Relaxed surfaces of RhPd2Te2Bi (Pnma)

Miller indices refer to the conventional cell with roughly a = 5.6 Å, b = 4.2 Å, c = 21.5 Å. A slab's termination, or an adsorbate's site, needn't be the most stable one. Unless it was free, the lattice is the bulk crystal's, which may come from another functional.

A (001) slab (4 Bi, 8 Pd, 4 Rh and 8 Te atoms), relaxed in PBEsol:
24
Lattice="4.1602 0 0 0 5.5766 0 0 0 35.9554" pbc="T T F"
Te 1.04 3.804 7.913
Pd 3.12 4.533 9.217
Te 3.12 1.597 9.573
Rh 1.04 2.979 10.5
Pd 1.04 0.164 10.751
Bi 3.12 4.215 12.047
Bi 1.04 1.634 13.114
Pd 3.12 0.16 14.396
Rh 3.12 2.944 14.538
Te 1.04 4.249 15.55
Te 3.12 1.521 16.777
Pd 1.04 0.079 17.95
Pd 1.04 2.868 18.005
Te 3.12 4.309 19.178
Te 1.04 1.461 20.405
Rh 3.12 0.155 21.418
Pd 3.12 2.948 21.559
Bi 1.04 4.422 22.841
Bi 3.12 1.427 23.909
Pd 1.04 2.952 25.205
Rh 1.04 0.191 25.455
Te 3.12 4.386 26.383
Pd 3.12 1.745 26.738
Te 1.04 1.016 28.043

A (013) slab (12 Bi, 24 Pd, 12 Rh and 24 Te atoms), relaxed in PBEsol:
72
Lattice="5.5766 0 0 0 24.9643 0 0 0 24.0982" pbc="T T F"
Te 4.236 7.252 7.346
Te 4.129 19.734 7.346
Te 4.16 11.442 7.359
Te 4.205 23.924 7.359
Bi 4.252 3.096 7.465
Bi 4.113 15.578 7.465
Pd 2.748 0.956 8.55
Pd 2.747 5.267 8.52
Pd 2.819 9.304 8.463
Pd 0.005 9.397 8.498
Pd 0.041 13.438 8.55
Pd 0.042 17.749 8.52
Pd 5.546 21.786 8.463
Pd 2.783 21.879 8.498
Rh 5.508 0.887 8.591
Rh 5.502 5.345 8.63
Rh 2.857 13.369 8.591
Rh 2.863 17.827 8.63
Bi 1.307 3.108 9.552
Te 1.369 7.33 9.556
Te 1.468 11.391 9.609
Bi 1.482 15.59 9.552
Te 1.419 19.812 9.556
Te 1.32 23.873 9.609
Bi 4.253 1.064 10.948
Te 4.251 5.185 10.884
Te 4.171 9.324 10.909
Bi 4.112 13.546 10.948
Te 4.114 17.667 10.884
Te 4.194 21.807 10.909
Rh 2.779 11.308 11.948
Rh 0.009 23.79 11.948
Pd 2.78 7.243 11.998
Pd 5.569 11.379 12.022
Pd 0.008 19.725 11.998
Pd 2.796 23.861 12.022
Pd 2.781 3.184 12.076
Pd 5.568 7.32 12.1
Pd 0.007 15.666 12.076
Pd 2.797 19.802 12.1
Rh 5.567 3.254 12.15
Rh 2.798 15.737 12.15
Bi 1.324 1.017 13.15
Te 1.382 5.238 13.189
Te 1.463 9.377 13.214
Bi 1.465 13.499 13.15
Te 1.406 17.72 13.189
Te 1.325 21.86 13.214
Te 4.257 3.172 14.489
Te 4.157 7.233 14.542
Bi 4.095 11.454 14.546
Te 4.108 15.654 14.489
Te 4.208 19.715 14.542
Bi 4.27 23.936 14.546
Pd 2.829 1.124 15.548
Rh 0.068 1.193 15.507
Rh 2.713 9.218 15.468
Pd 5.536 13.606 15.548
Rh 2.72 13.675 15.507
Rh 0.075 21.7 15.468
Pd 2.793 5.166 15.6
Pd 0.031 5.259 15.635
Pd 5.535 9.295 15.578
Pd 5.572 17.648 15.6
Pd 2.757 17.741 15.635
Pd 2.83 21.778 15.578
Bi 1.463 11.466 16.633
Bi 1.325 23.948 16.633
Te 1.371 3.12 16.739
Te 1.417 15.602 16.739
Te 1.448 7.31 16.752
Te 1.341 19.793 16.752

A (110) slab (16 Bi, 32 Pd, 16 Rh and 32 Te atoms), relaxed in PBEsol with the first 32 atoms held:
96
Lattice="6.9575 0 0 0 21.6206 0 0 0 27.8086" pbc="T T F"
Bi 0.568 11.384 11.457
Pd 1.614 1.837 12.238
Rh 1.606 8.875 12.232
Pd 5.091 12.647 12.236
Pd 1.588 16.278 12.218
Rh 5.099 19.685 12.242
Pd 5.117 5.468 12.256
Bi 6.137 0.573 13.017
Te 2.663 13.783 13.02
Te 2.714 6.598 13.058
Te 6.277 7.838 13.121
Te 6.226 15.022 13.083
Bi 2.803 21.047 13.125
Rh 3.841 1.936 13.899
Pd 0.394 5.343 13.923
Pd 3.849 8.973 13.905
Rh 0.376 12.746 13.91
Pd 3.823 16.153 13.885
Pd 0.368 19.783 13.904
Te 4.949 4.212 14.725
Bi 1.414 10.237 14.684
Te 4.898 18.648 14.687
Te 1.554 2.973 14.788
Bi 5.038 11.384 14.792
Te 1.503 17.409 14.75
Pd 6.084 1.837 15.572
Pd 2.629 5.468 15.59
Rh 6.076 8.875 15.566
Pd 2.603 12.647 15.571
Pd 6.058 16.278 15.553
Rh 2.611 19.685 15.577
Bi 3.649 0.573 16.351
Te 2.713 4.712 7.673
Te 6.115 2.191 7.779
Te 2.365 18.287 7.768
Bi 6.353 10.181 8.13
Te 6.335 17.124 8.068
Bi 2.936 11.473 8.183
Pd 5.234 4.535 8.383
Pd 4.637 18.936 8.594
Rh 1.187 3.167 8.92
Pd 3.812 16.282 8.923
Pd 0.447 12.544 9.016
Rh 0.401 19.353 9.031
Pd 3.793 2.246 9.07
Pd 0.665 5.904 9.109
Rh 4.023 9.135 9.098
Te 5.003 13.73 9.321
Te 1.604 8.287 9.45
Bi 1.677 0.496 9.651
Te 5.118 6.777 9.681
Te 1.654 14.92 9.68
Bi 5.248 21.141 9.829
Pd 3.032 5.021 10.309
Rh 6.3 1.904 10.519
Pd 6.269 16.056 10.517
Rh 2.873 12.764 10.628
Pd 2.787 19.68 10.565
Pd 6.272 9.101 10.723
Te 0.534 4.186 11.26
Bi 3.846 10.319 11.442
Te 4.009 17.39 11.422
Te 0.449 18.612 11.441
Te 4.145 2.978 11.566
Te 0.072 13.788 16.243
Te 0.208 6.58 16.386
Te 3.768 7.801 16.368
Bi 0.371 21.13 16.367
Te 3.683 14.997 16.548
Pd 4.902 19.912 17.086
Rh 1.344 1.954 17.181
Pd 1.43 8.87 17.244
Pd 4.906 5.246 17.292
Rh 4.874 12.714 17.289
Pd 1.185 15.831 17.499
Bi 5.926 10.33 17.98
Te 2.563 4.11 18.128
Te 6.057 17.588 18.127
Bi 2.54 11.307 18.158
Te 2.613 19.097 18.359
Te 6.172 2.92 18.488
Pd 0.424 13.056 18.739
Pd 3.552 16.714 18.7
Rh 0.194 19.945 18.711
Pd 3.77 1.734 18.792
Rh 3.816 8.543 18.778
Pd 0.405 5.471 18.885
Rh 3.03 13.977 18.889
Pd 6.538 8.125 19.214
Pd 5.94 15.346 19.426
Bi 1.281 0.663 19.626
Te 4.839 6.314 19.741
Bi 4.821 20.991 19.679
Te 1.853 7.476 20.041
Te 5.059 13.001 20.03
Te 1.504 15.522 20.135

A (010) slab (12 Bi, 24 Pd, 12 Rh and 24 Te atoms), relaxed in PBEsol:
72
Lattice="5.5766 0 0 0 21.6206 0 0 0 24.8606" pbc="T T F"
Bi 0.591 0.325 7.018
Bi 3.379 10.486 7.018
Te 0.74 14.645 7.055
Te 3.529 17.786 7.055
Te 3.593 3.275 7.161
Te 0.804 7.535 7.161
Pd 5.335 5.14 7.84
Pd 2.546 5.67 7.84
Pd 5.273 12.321 7.789
Rh 2.498 12.94 7.813
Rh 5.286 19.491 7.813
Pd 2.485 20.11 7.789
Pd 2.303 15.936 8.805
Pd 5.091 16.495 8.805
Pd 2.33 1.499 8.851
Rh 5.125 2.166 8.922
Rh 2.337 8.644 8.922
Pd 5.118 9.311 8.851
Te 1.371 3.95 9.509
Te 4.159 6.86 9.509
Te 4.074 13.968 9.475
Te 1.285 18.463 9.475
Bi 1.455 11.207 9.552
Bi 4.243 21.224 9.552
Te 4.298 3.012 11.316
Te 1.51 7.799 11.316
Te 1.455 15.05 11.298
Te 4.243 17.381 11.298
Bi 1.387 0.521 11.356
Bi 4.175 10.289 11.356
Pd 0.018 5.443 11.478
Pd 2.806 5.367 11.478
Rh 2.761 12.77 11.532
Pd 5.555 12.787 11.542
Pd 2.767 19.644 11.542
Rh 5.55 19.661 11.532
Rh 0.027 1.96 13.329
Pd 2.81 1.977 13.319
Pd 0.021 8.833 13.319
Rh 2.815 8.85 13.329
Pd 5.559 16.178 13.383
Pd 2.771 16.253 13.383
Bi 1.402 11.332 13.504
Te 4.067 13.822 13.544
Te 1.279 18.609 13.544
Bi 4.19 21.099 13.504
Te 1.334 4.24 13.562
Te 4.122 6.571 13.562
Bi 1.333 0.397 15.309
Bi 4.122 10.414 15.309
Te 4.291 3.157 15.386
Te 1.503 7.653 15.386
Te 1.417 14.761 15.351
Te 4.206 17.67 15.351
Rh 3.24 12.976 15.938
Rh 0.451 19.455 15.938
Pd 0.459 12.309 16.01
Pd 3.247 20.122 16.01
Pd 0.485 5.126 16.056
Pd 3.274 5.685 16.056
Rh 0.291 2.129 17.047
Rh 3.079 8.681 17.047
Pd 3.03 15.95 17.021
Pd 0.242 16.48 17.021
Pd 3.092 1.51 17.072
Pd 0.304 9.3 17.072
Te 4.772 14.085 17.7
Te 1.984 18.346 17.7
Te 2.048 3.835 17.805
Te 4.836 6.975 17.805
Bi 2.198 11.135 17.842
Bi 4.986 21.296 17.842
